Relaxed structures from a DFT study of the reaction MoOCl4* → MoOCl3* + Cl* on Mo(110) precovered with 10.7 O per nm²

They can include metastable forms and reference structures, such as a clean host or a free molecule. Learned potentials proposed many of the starting structures, and made any amorphous part.

A slab (Mo64O12), relaxed in rev-vdW-DF2 with the first 32 atoms held:
76
Lattice="10.9074 0 0 -3.6358 10.2836 0 0 0 25" pbc="T T F"
Mo 0 0 6
Mo 2.727 0 6
Mo 5.454 0 6
Mo 8.181 0 6
Mo -0.909 2.571 6
Mo 1.818 2.571 6
Mo 4.545 2.571 6
Mo 7.272 2.571 6
Mo -1.818 5.142 6
Mo 0.909 5.142 6
Mo 3.636 5.142 6
Mo 6.363 5.142 6
Mo -2.727 7.713 6
Mo 0 7.713 6
Mo 2.727 7.713 6
Mo 5.454 7.713 6
Mo 0.909 1.285 8.226
Mo 3.636 1.285 8.226
Mo 6.363 1.285 8.226
Mo 9.089 1.285 8.226
Mo 0 3.856 8.226
Mo 2.727 3.856 8.226
Mo 5.454 3.856 8.226
Mo 8.181 3.856 8.226
Mo -0.909 6.427 8.226
Mo 1.818 6.427 8.226
Mo 4.545 6.427 8.226
Mo 7.272 6.427 8.226
Mo -1.818 8.998 8.226
Mo 0.909 8.998 8.226
Mo 3.636 8.998 8.226
Mo 6.363 8.998 8.226
Mo -0.894 2.553 10.446
Mo 7.296 2.551 10.403
Mo 8.2 0.005 10.486
Mo 1.821 2.561 10.455
Mo 4.552 2.575 10.454
Mo -1.807 5.112 10.466
Mo 0.94 5.107 10.494
Mo 3.662 5.119 10.465
Mo 6.374 5.116 10.462
Mo -2.706 7.696 10.482
Mo 0.037 7.686 10.492
Mo 2.768 7.692 10.491
Mo 5.471 7.71 10.469
Mo -3.625 10.278 10.469
Mo -0.897 10.268 10.48
Mo 1.841 10.278 10.485
Mo 3.607 1.192 12.639
Mo 5.559 3.8 12.574
Mo 8.24 3.863 12.643
Mo 7.402 6.435 12.648
Mo 0.851 1.24 12.735
Mo 6.315 1.258 12.669
Mo 9.029 1.285 12.68
Mo 0.089 3.829 12.655
Mo -0.751 6.403 12.721
Mo 1.988 6.373 12.737
Mo 4.764 6.412 12.746
Mo -1.745 8.948 12.744
Mo 0.994 8.885 12.739
Mo 3.711 8.918 12.718
Mo 6.436 8.971 12.721
Mo 2.815 3.657 12.782
O 4.926 0.315 13.85
O 4.131 4.788 13.796
O 8.697 5.425 13.836
O 2.232 0.327 13.884
O 7.631 0.357 13.856
O 10.336 0.367 13.905
O 1.368 2.884 13.898
O 0.589 5.425 13.862
O -0.427 8.018 13.939
O 2.321 7.956 13.93
O 5.04 7.986 13.924
O 7.735 8.006 13.895
